Relaxed crystal structures

TlTbCl4 (C2/c), relaxed in r2SCAN+rVV10:
{"group": "C2/c", "cell": {"a": 7.267, "b": 17.951, "c": 6.256, "beta": 107.94}, "sites": [["Tl", "4e", 0, 0.1877, 0.25], ["Tb", "4e", 0, 0.4285, 0.25], ["Cl", "8f", 0.2132, 0.4552, 0.6684], ["Cl", "8f", 0.2407, 0.3286, 0.2073]]}

Tl2BeCl4 (P21/m), relaxed in r2SCAN+rVV10:
{"group": "P2_1/m", "cell": {"a": 6.425, "b": 6.69, "c": 9.002, "beta": 110.02}, "sites": [["Tl", "2e", 0.1985, 0.25, 0.0279], ["Tl", "2e", 0.3299, 0.25, 0.5965], ["Be", "2e", 0.8242, 0.25, 0.2302], ["Cl", "2e", 0.599, 0.25, 0.3417], ["Cl", "2e", 0.6692, 0.25, 0.9882], ["Cl", "4f", -0.0222, 0.5068, 0.7073]]}

Tl2BeCl4 (Pnma), relaxed in r2SCAN+rVV10:
{"group": "Pnma", "cell": {"a": 9.109, "b": 6.705, "c": 11.708}, "sites": [["Tl", "4c", 0.6525, 0.25, 0.3894], ["Tl", "4c", 0.9565, 0.25, 0.6641], ["Be", "4c", 0.2535, 0.25, 0.4287], ["Cl", "4c", 0.0348, 0.25, 0.3904], ["Cl", "4c", 0.2837, 0.25, 0.5999], ["Cl", "8d", 0.3504, 0.0046, 0.3635]]}

KTlCl4 (I41/a), relaxed in r2SCAN+rVV10:
{"group": "I4_1/a", "origin": 2, "cell": {"a": 6.884, "c": 14.916}, "sites": [["K", "4a", 0, 0.25, 0.125], ["Tl", "4b", 0, 0.25, 0.625], ["Cl", "16f", 0.1732, 0.0035, 0.7138]]}
